Relaxed structures: P42/mnm SnO2(110) on P3121 BiPO4(10-10)

2 cells of SnO2(110) on 1 of BiPO4(10-10), with [001] along [0001]; the film is strained by +3.5% and +0.5% in the plane and −0.1% along its normal. The learned potential PET-MAD placed the film on the substrate, for up to three pairs of terminations. DFT then relaxed up to 6 Å on each side of the interface, with the rest of the substrate held and the rest of the film rigid, and the same atoms of each slab alone.

The interface (9 Bi, 84 O, 9 P and 24 Sn atoms), relaxed in r2SCAN+rVV10:
126
Lattice="6.4439 0 0 0 6.9527 0 0 0 51.84" pbc="T T F"
O 3.152 1.687 6.708
O 5.154 0.032 6.996
P 4.286 1.02 7.689
Bi 1.47 1.081 7.882
O 5.226 2.151 8.248
O 3.207 4.658 8.746
O 3.346 0.531 8.87
O 1.252 2.928 8.975
Bi 5.245 3.725 9.715
P 2.279 3.914 9.717
O 3.274 3.066 10.592
O 1.354 4.788 10.584
O 5.623 1.937 11.078
O 5.333 4.829 11.933
O 0.816 0.257 12.013
P 0 1.528 12.321
Bi 3.222 1.666 12.561
O 1.028 2.611 12.695
O 3.268 6.088 12.676
Bi 1.074 5.143 12.81
P 4.296 5.004 13.051
O 3.454 3.75 13.328
O 5.416 1.31 13.447
O 5.138 5.39 14.275
O 2.99 1.289 14.75
O 1.12 6.508 14.945
Bi 5.37 0.144 15.696
P 2.148 0.421 15.696
O 3.176 6.508 16.448
O 1.306 1.289 16.643
O 5.602 5.39 17.117
O 5.323 1.31 17.946
O 0.842 3.75 18.064
P 0 5.004 18.342
Bi 3.222 5.143 18.582
O 3.268 2.611 18.697
O 1.028 6.088 18.716
Bi 1.074 1.666 18.832
P 4.299 1.53 19.07
O 3.471 0.273 19.373
O 5.408 4.778 19.468
O 5.178 1.932 20.279
O 2.947 4.832 20.787
O 1.103 3.063 20.864
Bi 5.359 3.562 21.702
P 2.199 3.794 21.658
O 3.254 2.86 22.245
O 1.391 4.525 22.764
O 6.013 2.007 23.012
O 6.234 6.564 23.698
Bi 1.867 6.126 24.13
P 5.986 1.07 24.195
O 4.677 1.202 24.975
O 0.857 1.33 25.03
O 1.197 4.918 25.715
O 4.308 4.879 25.773
O 2.716 0.044 26.913
Sn 4.365 1.342 27.029
O 2.751 2.674 26.997
Sn 5.925 4.861 26.988
O 5.985 0.018 27.149
Sn 1.118 1.399 27.097
O 5.957 2.73 27.077
Sn 2.789 4.79 27.093
O 1.127 4.805 28.31
O 4.369 4.841 28.395
O 4.342 1.349 29.099
O 1.145 1.368 29.126
Sn 2.748 1.355 30.417
Sn 5.963 1.351 30.401
O 2.742 3.484 30.404
O 5.969 3.478 30.419
Sn 1.13 4.825 30.387
Sn 4.359 4.831 30.416
O 2.736 6.176 30.4
O 5.975 6.179 30.417
O 1.134 1.353 31.695
O 4.356 1.353 31.695
O 1.134 4.827 32.461
O 4.356 4.827 32.461
O 2.743 0.013 33.756
O 5.965 0.013 33.756
Sn 1.133 1.352 33.756
Sn 4.355 1.352 33.756
O 2.744 2.692 33.758
O 5.966 2.692 33.758
Sn 2.744 4.828 33.756
Sn 5.966 4.828 33.756
O 1.134 4.829 35.051
O 4.356 4.829 35.051
O 1.134 1.351 35.817
O 4.356 1.351 35.817
Sn 2.744 1.352 37.112
Sn 5.966 1.352 37.112
O 2.743 3.489 37.112
O 5.965 3.489 37.112
Sn 1.133 4.828 37.112
Sn 4.355 4.828 37.112
O 2.744 6.168 37.114
O 5.966 6.168 37.114
O 1.134 1.353 38.407
O 4.356 1.353 38.407
O 1.134 4.827 39.173
O 4.356 4.827 39.173
Sn 2.744 4.825 40.423
Sn 5.966 4.825 40.423
Sn 1.133 1.35 40.501
Sn 4.355 1.35 40.501
O 2.745 2.708 40.458
O 5.967 2.708 40.458
O 2.744 6.944 40.457
O 5.966 6.944 40.457
O 1.134 4.826 41.734
O 4.356 4.826 41.734
O 1.131 1.348 42.549
O 4.353 1.348 42.549
Sn 1.129 4.824 43.735
Sn 4.351 4.824 43.735
Sn 2.74 1.347 43.977
Sn 5.962 1.347 43.977
O 2.74 3.544 43.975
O 5.963 3.544 43.975
O 2.74 6.101 43.978
O 5.962 6.101 43.978
O 1.129 1.349 45.139
O 4.35 1.349 45.139

The strained slab of P42/mnm SnO2(110) alone (48 O and 24 Sn atoms), relaxed in r2SCAN+rVV10:
72
Lattice="6.4439 0 0 0 6.9527 0 0 0 33.6" pbc="T T F"
O 1.138 4.831 7.098
O 4.36 4.83 7.097
O 2.749 0.075 8.27
O 5.972 0.075 8.27
O 2.75 2.633 8.27
O 5.971 2.633 8.27
Sn 2.749 4.831 8.258
Sn 5.971 4.831 8.258
Sn 1.139 1.354 8.501
Sn 4.36 1.354 8.501
O 1.138 4.831 9.692
O 4.361 4.83 9.693
O 1.139 1.355 10.496
O 4.361 1.355 10.496
Sn 1.14 4.831 11.731
Sn 4.362 4.832 11.731
Sn 2.75 1.355 11.809
Sn 5.972 1.355 11.809
O 2.751 3.47 11.777
O 5.973 3.47 11.777
O 2.751 6.193 11.778
O 5.973 6.193 11.778
O 1.139 1.357 13.059
O 4.361 1.357 13.059
O 1.139 4.831 13.825
O 4.361 4.831 13.825
O 2.749 0.017 15.12
O 5.971 0.017 15.12
Sn 1.138 1.356 15.12
Sn 4.36 1.356 15.12
O 2.749 2.696 15.122
O 5.971 2.696 15.122
Sn 2.75 4.832 15.12
Sn 5.972 4.832 15.12
O 1.139 4.833 16.416
O 4.361 4.833 16.416
O 1.139 1.355 17.181
O 4.361 1.355 17.181
Sn 2.75 1.356 18.477
Sn 5.972 1.356 18.477
O 2.749 3.493 18.476
O 5.971 3.493 18.476
Sn 1.138 4.832 18.477
Sn 4.36 4.832 18.477
O 2.749 6.172 18.478
O 5.971 6.172 18.478
O 1.139 1.357 19.772
O 4.361 1.357 19.772
O 1.139 4.831 20.538
O 4.361 4.831 20.538
O 2.75 2.712 21.822
O 5.972 2.712 21.822
Sn 2.75 4.829 21.788
Sn 5.972 4.829 21.788
O 2.75 6.948 21.822
O 5.972 6.948 21.822
Sn 1.139 1.354 21.865
Sn 4.361 1.354 21.865
O 1.139 4.83 23.099
O 4.361 4.83 23.099
O 1.137 1.352 23.913
O 4.358 1.352 23.913
Sn 1.135 4.828 25.1
Sn 4.356 4.828 25.1
Sn 2.745 1.351 25.342
Sn 5.967 1.351 25.342
O 2.746 3.549 25.34
O 5.968 3.549 25.34
O 2.746 6.105 25.343
O 5.968 6.105 25.343
O 1.134 1.353 26.504
O 4.356 1.353 26.504
